Relaxed surfaces of CaTa3S6 (P63/mcm)

Miller indices refer to the conventional cell with roughly a = 5.8 Å, c = 14.5 Å. A slab's termination, or an adsorbate's site, needn't be the most stable one. Unless it was free, the lattice is the bulk crystal's, which may come from another functional.

A (0001) slab (4 Ca, 24 S and 12 Ta atoms), relaxed in r2SCAN:
40
Lattice="5.7986 0 0 0 10.0435 0 0 0 29.2853" pbc="T T F"
Ca 0.023 0 7.83
S 3.838 0 9.504
S 0.992 1.707 9.522
S 3.863 3.346 9.51
S 0.951 5.022 9.524
S 3.863 6.698 9.51
S 0.992 8.336 9.522
Ta 2.889 5.022 11.046
Ta 0.003 0 11.082
Ta 2.927 1.686 11.078
Ta 5.772 3.362 11.068
Ta 5.772 6.682 11.068
Ta 2.927 8.358 11.078
S 3.854 0 12.634
S 0.98 1.696 12.616
S 3.866 3.345 12.632
S 0.95 5.022 12.621
S 3.866 6.699 12.632
S 0.98 8.347 12.616
Ca 0.027 0 14.624
Ca 2.873 5.022 14.661
S 1.95 0 16.664
S 4.832 1.677 16.653
S 1.919 3.326 16.669
S 4.844 5.022 16.651
S 1.919 6.718 16.669
S 4.832 8.366 16.653
Ta 0.01 0 18.239
Ta 2.926 1.66 18.218
Ta 5.771 3.336 18.208
Ta 2.896 5.022 18.203
Ta 5.771 6.708 18.208
Ta 2.926 8.384 18.218
S 1.948 0 19.761
S 4.835 1.676 19.776
S 1.907 3.315 19.764
S 4.86 5.022 19.781
S 1.907 6.729 19.764
S 4.835 8.367 19.776
Ca 2.876 5.022 21.456

A (11-22) slab (8 Ca, 48 S and 24 Ta atoms), relaxed in r2SCAN with the first 32 atoms held:
80
Lattice="10.0435 0 0 0 15.3988 0 0 0 25.7636" pbc="T T F"
S 1.687 2.924 11.364
S 5.022 2.916 11.385
S 8.357 2.924 11.364
Ta 0 1.12 11.682
Ta 3.348 1.12 11.682
Ta 6.696 1.12 11.682
Ta 1.674 8.82 11.682
Ta 5.022 8.82 11.682
Ta 8.37 8.82 11.682
S 0 7.024 11.98
S 3.335 7.016 12
S 6.709 7.016 12
S 0 14.348 12.903
S 3.335 14.357 12.882
S 6.709 14.357 12.882
Ca 0 4.424 13.025
Ca 5.022 12.124 13.025
S 0 9.899 13.148
S 3.335 9.89 13.169
S 6.709 9.89 13.169
S 0 1.824 14.071
S 3.335 1.833 14.05
S 6.709 1.833 14.05
Ta 1.674 0.028 14.368
Ta 5.022 0.028 14.368
Ta 8.37 0.028 14.368
Ta 0 7.728 14.368
Ta 3.348 7.728 14.368
Ta 6.696 7.728 14.368
S 1.687 5.924 14.686
S 5.022 5.932 14.665
S 8.357 5.924 14.686
S 10.01 0.813 7.605
S 3.367 0.901 7.564
S 8.433 11.25 7.596
S 5.005 11.252 7.61
S 6.683 2.771 7.718
S 1.679 11.626 7.802
S 0.001 3.802 8.493
Ca 3.642 13.719 8.535
S 3.343 3.933 8.661
Ca 9.761 13.666 8.692
Ta 1.68 2.051 9.019
Ta 8.494 2.035 9.062
Ta 4.871 2.088 9.059
S 1.723 8.385 9.14
Ta 3.317 10.227 9.116
Ta 6.761 10.208 9.077
S 5.04 8.336 9.199
S 8.368 8.336 9.18
Ta 0.027 10.228 9.151
Ca 0.103 6.283 9.374
S 5.057 15.358 10.244
Ca 4.891 5.546 10.27
S 1.678 15.316 10.255
S 8.319 15.341 10.275
S 5.049 11.107 10.612
S 8.375 11.12 10.7
S 1.69 11.098 10.759
S 8.359 13.216 15.384
Ca 9.939 10.987 15.618
S 1.615 13.08 15.694
S 5.074 13.224 15.743
Ca 5.08 3.373 15.926
S 5.021 8.818 15.903
S 8.317 8.835 15.902
S 1.704 8.867 15.889
S 8.383 0.924 16.66
Ta 3.164 14.569 16.662
S 5.092 0.72 16.917
S 1.558 0.871 16.923
Ta 5.034 6.645 16.859
Ta 1.498 6.736 16.897
Ta 8.523 6.707 16.908
Ta 6.973 14.423 16.898
Ta 9.911 14.43 16.888
S 6.762 5.232 17.717
S 3.277 5.31 17.755
S 8.451 13.57 18.606
S 10.034 7.004 18.693

A (10-10) slab (6 Ca, 36 S and 18 Ta atoms), relaxed in r2SCAN:
60
Lattice="5.7986 0 0 0 14.2653 0 0 0 28.4374" pbc="T T F"
S 1.966 1.874 7.431
S 1.966 5.258 7.431
S 3.833 9.007 7.431
S 3.833 12.391 7.431
Ta 0.443 3.566 7.869
Ta 5.356 10.699 7.869
Ca 2.899 0 9.22
S 4.831 2.006 9.172
Ta 2.873 3.566 9.216
S 4.831 5.127 9.172
Ca 2.899 7.133 9.22
S 0.967 9.138 9.172
Ta 2.926 10.699 9.216
S 0.967 12.26 9.172
S 1.978 2.01 10.935
Ta 0.057 3.566 10.877
S 1.978 5.123 10.935
S 3.821 9.143 10.935
Ta 5.742 10.699 10.877
S 3.821 12.255 10.935
S 4.873 2.002 12.521
S 4.873 5.131 12.521
S 0.926 9.135 12.521
S 0.926 12.263 12.521
Ta 2.947 3.566 12.57
Ta 2.851 10.699 12.57
Ca 0 0 14.219
S 1.986 1.995 14.219
Ta 0.037 3.566 14.219
S 1.986 5.137 14.219
Ca 0 7.133 14.219
S 3.813 9.128 14.219
Ta 5.762 10.699 14.219
S 3.813 12.27 14.219
S 4.873 2.002 15.916
Ta 2.947 3.566 15.867
S 4.873 5.131 15.916
S 0.926 9.135 15.916
Ta 2.851 10.699 15.867
S 0.926 12.263 15.916
S 1.978 2.01 17.502
S 1.978 5.123 17.502
S 3.821 9.143 17.502
S 3.821 12.255 17.502
Ta 0.057 3.566 17.56
Ta 5.742 10.699 17.56
Ca 2.899 0 19.217
Ta 2.873 3.566 19.222
Ca 2.899 7.133 19.217
Ta 2.926 10.699 19.222
S 4.831 2.006 19.266
S 4.831 5.127 19.266
S 0.967 9.138 19.266
S 0.967 12.26 19.266
Ta 0.443 3.566 20.569
Ta 5.356 10.699 20.569
S 1.966 1.874 21.006
S 1.966 5.258 21.006
S 3.833 9.007 21.006
S 3.833 12.391 21.006

A (10-14) slab (8 Ca, 48 S and 24 Ta atoms), relaxed in r2SCAN with the first 32 atoms held:
80
Lattice="5.7986 0 0 0 24.6372 0 0 0 26.2731" pbc="T T F"
S 4.825 1.588 11.017
S 0.974 13.907 11.017
S 3.873 8.015 11.394
S 1.925 20.334 11.394
Ca 0 4.13 11.683
Ta 2.899 10.289 11.683
Ca 0 16.449 11.683
Ta 2.899 22.608 11.683
S 1.925 0.244 11.971
S 3.873 12.563 11.971
S 0.974 6.672 12.349
S 4.825 18.99 12.349
Ta 0 8.924 12.652
Ta 0 21.243 12.652
S 0.951 11.188 12.948
S 4.847 23.506 12.948
S 3.851 5.297 13.325
S 1.948 17.615 13.325
Ta 2.899 7.56 13.621
Ta 2.899 19.878 13.621
S 3.873 9.812 13.924
S 1.925 22.131 13.924
S 0.974 3.921 14.302
S 4.825 16.24 14.302
Ca 2.899 0.036 14.59
Ta 0 6.195 14.59
Ca 2.899 12.354 14.59
Ta 0 18.513 14.59
S 0.974 8.469 14.879
S 4.825 20.787 14.879
S 3.873 2.578 15.256
S 1.925 14.896 15.256
S 2.071 1.582 7.406
S 3.727 13.901 7.406
S 2.213 5.758 7.64
S 3.585 18.077 7.64
Ta 2.895 3.679 8.255
Ta 2.903 15.997 8.255
S 0.942 12.156 8.395
S 4.857 24.474 8.395
S 5.154 4.146 8.487
S 0.645 16.465 8.487
Ta 0.115 1.91 8.921
Ca 2.843 8.131 8.924
Ta 5.684 14.229 8.921
Ca 2.955 20.45 8.924
S 3.834 10.763 9.395
S 1.965 23.081 9.395
Ta 2.94 0.745 9.704
Ta 2.859 13.063 9.704
S 2.032 3.006 10.297
S 3.767 15.325 10.297
S 0.938 9.389 10.395
S 4.861 21.707 10.395
Ta 5.77 11.656 10.68
Ta 0.028 23.975 10.68
Ta 2.871 4.828 15.593
Ta 2.928 17.147 15.593
S 3.837 7.096 15.878
S 1.961 19.414 15.878
S 0.868 1.159 15.976
S 4.931 13.478 15.976
Ta 5.758 3.421 16.569
Ta 0.041 15.739 16.569
S 0.934 5.722 16.878
S 4.864 18.04 16.878
Ca 5.743 8.353 17.349
Ca 0.056 20.671 17.349
Ta 2.784 2.255 17.352
Ta 3.014 14.574 17.352
S 3.544 0.019 17.786
S 2.254 12.338 17.786
S 3.841 4.328 17.878
S 1.958 16.647 17.878
Ta 0.004 0.487 18.018
Ta 5.795 12.805 18.018
S 5.113 10.726 18.633
S 0.686 23.045 18.633
S 0.828 2.584 18.867
S 4.97 14.902 18.867

A (0001) slab (2 Ca, 12 S and 6 Ta atoms), relaxed in r2SCAN with the first 7 atoms held:
20
Lattice="5.7986 0 0 -2.8993 5.0218 0 0 0 27.2705" pbc="T T F"
Ca 0 0 12.628
S 3.851 0 14.643
S 0.974 1.687 14.643
S -1.925 3.335 14.643
Ta 0 0 16.194
Ta 2.899 1.674 16.194
Ta 0 3.348 16.194
S 1.936 0 7.51
S -0.968 1.676 7.51
S 1.932 3.346 7.51
Ta 0 0 9.024
Ta 2.899 1.674 9.033
Ta 0 3.348 9.033
S 1.941 0 10.601
S -0.971 1.681 10.601
S 1.929 3.341 10.601
S 3.836 0 17.76
S 0.981 1.699 17.76
S -1.918 3.322 17.76
Ca 0 0 19.514

A (10-11) slab (6 Ca, 36 S and 18 Ta atoms), relaxed in r2SCAN with the first 22 atoms held:
60
Lattice="5.7986 0 0 2.8993 15.1234 0 0 0 28.9685" pbc="T T F"
S 6.773 10.995 11.985
Ta 2.899 1.696 12.247
S 3.873 7.521 12.509
S 4.847 3.16 12.762
Ta 5.799 8.98 13.036
S 4.825 14.796 13.323
Ca 2.899 5.06 13.431
S 3.873 10.448 13.539
Ta 5.799 1.141 13.826
S 6.75 6.961 14.1
S 1.925 2.6 14.353
Ta 2.899 8.424 14.615
S 7.724 14.249 14.877
S 6.75 9.888 15.13
Ta 2.899 0.585 15.405
S 3.873 6.401 15.691
Ca 2.899 11.788 15.799
S 4.825 2.053 15.908
Ta 5.799 7.869 16.194
S 4.847 13.689 16.468
S 3.873 9.328 16.722
Ta 5.799 0.029 16.984
S 1.978 4.524 7.472
S 6.804 8.977 7.619
Ta 5.982 3.058 7.958
S 4.59 1.227 8.39
Ta 2.555 10.431 8.612
S 6.82 12.173 8.73
Ca 6.247 6.6 8.806
Ta 2.708 2.814 9.177
S 3.969 8.514 9.342
S 4.746 4.332 9.532
Ta 5.89 10.025 9.867
S 1.854 0.777 10.15
S 3.946 11.521 10.326
Ta 5.736 2.261 10.667
S 6.796 8.017 11.023
Ca 5.841 13.472 11.042
S 1.865 3.754 11.204
Ta 2.91 9.519 11.452
S 4.842 0.221 11.716
S 6.761 5.888 17.272
S 1.947 1.491 17.507
Ta 2.894 7.352 17.785
S 7.678 13.076 18.091
S 6.79 8.887 18.169
Ca 5.791 3.321 18.302
Ta 5.723 14.564 18.548
S 3.909 5.385 19.02
S 4.803 0.824 19.17
Ta 5.863 6.938 19.343
S 4.764 12.343 19.382
S 3.93 8.402 19.884
Ta 3.195 13.987 20.08
Ca 7.025 10.976 20.161
S 0.952 4.839 20.538
S 1.949 0.332 20.704
Ta 2.469 6.596 20.665
S 6.799 8.232 21.4
S 7.838 13.022 21.76

A (20-21) slab (10 Ca, 60 S and 30 Ta atoms), relaxed in r2SCAN with the first 43 atoms held:
100
Lattice="5.7986 0 0 2.8993 28.9693 0 0 0 28.7722" pbc="T T F"
S 3.873 25.536 11.757
Ta 2.899 16.691 11.913
S 3.873 7.846 12.069
S 4.847 18.219 12.182
Ta 5.799 9.376 12.325
S 4.825 0.536 12.456
Ca 2.899 20.204 12.531
S 3.873 10.902 12.607
Ta 2.899 2.061 12.737
S 6.75 22.188 12.881
S 4.825 3.592 12.994
Ta 2.899 23.716 13.15
S 1.925 14.871 13.306
S 6.75 25.244 13.419
Ta 5.799 16.401 13.562
S 0.974 7.56 13.692
S 1.925 17.927 13.844
Ca 2.899 27.228 13.768
Ta 2.899 9.086 13.974
S 1.948 0.243 14.117
S 6.773 10.616 14.23
Ta 5.799 1.771 14.386
S 3.873 21.895 14.542
S 1.948 3.299 14.655
Ta 5.799 23.426 14.798
S 4.825 14.585 14.929
Ca 5.799 5.284 15.004
S 3.873 24.952 15.08
Ta 2.899 16.111 15.21
S 3.851 7.268 15.354
S 4.825 17.641 15.467
Ta 5.799 8.796 15.623
S 7.724 28.92 15.779
S 3.851 10.324 15.891
Ta 2.899 1.481 16.035
Ca 5.799 12.308 16.241
S 6.773 21.61 16.165
S 4.825 3.007 16.316
Ta 2.899 23.136 16.447
S 1.948 14.293 16.59
S 6.773 24.666 16.703
Ta 5.799 15.821 16.859
S 0.974 6.976 17.015
S 1.89 1.157 7.394
S 1.921 4.528 7.931
Ta 0.387 2.802 8.124
S 3.879 8.298 8.61
Ca 5.683 28.126 8.997
S 4.77 1.042 9.173
S 3.879 11.637 9.193
Ta 5.398 9.892 9.341
Ta 2.824 2.593 9.439
S 6.75 22.608 9.504
S 4.786 4.131 9.662
S 1.967 15.349 9.868
Ca 2.895 6.128 10.011
S 6.823 25.97 10.017
Ta 2.486 24.134 10.168
S 1.008 8.132 10.375
S 1.972 18.648 10.463
Ta 6.216 16.923 10.587
Ta 2.965 9.663 10.664
S 1.912 0.787 10.901
S 6.805 11.2 10.908
Ta 5.804 2.337 11.097
S 3.941 22.446 11.206
Ca 2.907 13.182 11.272
S 1.933 3.873 11.383
Ta 5.847 23.997 11.501
S 4.833 15.146 11.621
S 1.934 17.365 17.152
Ta 2.909 8.519 17.287
S 4.831 28.639 17.381
S 6.803 10.063 17.485
Ca 5.808 19.331 17.5
Ta 5.806 1.205 17.678
S 1.918 2.753 17.874
S 3.898 21.308 17.856
Ta 5.85 22.847 18.11
Ta 3.317 15.587 18.187
S 4.873 13.865 18.31
S 3.9 24.384 18.391
Ca 5.801 26.375 18.746
S 3.938 6.745 18.791
Ta 5.869 8.298 18.902
S 4.866 17.163 18.901
S 7.69 28.374 19.117
S 3.959 9.855 19.188
Ta 2.831 0.946 19.323
Ta 2.505 22.619 19.427
S 4.776 2.495 19.61
S 6.771 20.882 19.571
Ca 2.751 4.469 19.793
S 6.771 24.207 20.151
Ta 2.482 8.265 20.269
S 1.001 6.427 20.493
Ta 0.399 0.744 20.648
S 6.739 9.811 20.824
S 4.816 27.966 20.808
S 1.93 2.35 21.357

A (10-12) slab (6 Ca, 36 S and 18 Ta atoms), relaxed in r2SCAN:
60
Lattice="5.7986 0 0 0 17.4463 0 0 0 27.3385" pbc="T T F"
S 1.346 6.562 7.735
S 3.948 9.957 7.825
Ta 5.776 8.454 7.894
S 4.716 0.887 8.015
S 1.709 15.55 8.087
Ta 3.235 7.827 8.957
Ta 0.045 16.756 9.191
S 4.087 5.57 9.285
S 4.621 14.503 9.346
Ca 3.227 2.637 9.602
Ca 5.452 11.802 9.593
S 1.188 9.215 9.756
Ta 0.212 6.855 10.211
S 1.65 0.517 10.415
Ta 2.613 15.591 10.374
S 1.155 4.59 10.622
S 1.758 13.302 10.741
S 4.084 8.141 11.162
S 4.543 16.83 11.303
Ta 3.07 5.879 11.559
Ta 5.623 14.578 11.682
S 4.057 3.657 12.037
S 4.657 12.312 12.128
S 1.122 7.146 12.459
S 1.78 15.744 12.654
Ta 0.189 4.917 12.923
Ta 2.725 13.548 13.048
S 1.155 2.706 13.399
S 1.737 11.34 13.51
Ca 0 0.05 13.669
Ca 2.899 8.773 13.669
S 4.062 6.207 13.829
S 4.643 14.84 13.939
Ta 3.073 3.999 14.29
Ta 5.609 12.63 14.416
S 4.019 1.803 14.685
S 4.676 10.4 14.88
S 1.142 5.235 15.211
S 1.742 13.89 15.302
Ta 0.176 2.969 15.657
Ta 2.729 11.668 15.78
S 1.255 0.717 16.035
S 1.715 9.406 16.176
S 4.041 4.245 16.598
S 4.644 12.957 16.717
S 4.148 17.03 16.923
Ta 3.185 1.956 16.965
Ta 5.587 10.691 17.128
S 4.611 8.331 17.582
Ca 0.347 5.745 17.745
Ca 2.571 14.91 17.737
S 1.178 3.044 17.992
Ta 5.754 0.791 18.148
S 1.712 11.977 18.054
Ta 2.564 9.72 18.382
S 4.089 1.997 19.251
S 1.083 16.66 19.324
Ta 0.022 9.092 19.444
S 1.851 7.59 19.514
S 4.453 10.985 19.604

A (10-12) slab (6 Ca, 36 S and 18 Ta atoms), relaxed in r2SCAN with the first 24 atoms held:
60
Lattice="5.7986 0 0 0 17.4463 0 0 0 27.7455" pbc="T T F"
S 3.873 3.618 11.616
S 4.825 12.341 11.616
S 0.951 7.126 12.023
S 1.948 15.849 12.023
Ta 0 4.894 12.499
Ta 2.899 13.617 12.499
S 0.974 2.669 12.964
S 1.925 11.392 12.964
Ca 0 0.05 13.183
Ca 2.899 8.773 13.183
S 3.873 6.155 13.403
S 4.825 14.878 13.403
Ta 2.899 3.93 13.867
Ta 0 12.653 13.867
S 3.851 1.698 14.343
S 4.847 10.421 14.343
S 0.974 5.206 14.75
S 1.925 13.929 14.75
Ta 0 2.966 15.236
Ta 2.899 11.69 15.236
S 0.974 0.727 15.722
S 1.925 9.45 15.722
S 3.851 4.235 16.129
S 4.847 12.958 16.129
S 1.021 6.251 7.359
S 1.878 14.974 7.359
Ta 2.505 7.455 8.596
Ta 0.394 16.178 8.596
S 3.969 5.468 8.835
S 4.729 14.192 8.835
S 1.878 0.473 9.102
S 1.021 9.196 9.102
Ca 2.886 2.949 9.234
Ca 0.013 11.672 9.234
Ta 0.085 6.762 9.739
Ta 2.814 15.485 9.739
S 0.946 4.523 10.271
S 1.954 13.246 10.271
S 3.942 8.105 10.568
S 4.756 16.828 10.568
Ta 2.897 5.845 11.119
Ta 0.002 14.568 11.119
Ta 2.911 2.009 16.625
Ta 5.787 10.732 16.625
Ca 0.02 5.938 17.16
S 4.751 8.482 17.216
Ca 2.88 14.661 17.16
S 3.947 17.205 17.216
S 0.996 3.329 17.464
S 1.903 12.052 17.464
Ta 0.074 1.112 17.985
Ta 2.826 9.835 17.985
S 1.863 7.44 18.562
S 1.036 16.163 18.562
S 3.954 2.389 18.919
S 4.744 11.112 18.919
Ta 2.482 0.476 19.195
Ta 0.417 9.199 19.195
S 0.933 1.624 20.368
S 1.966 10.347 20.368
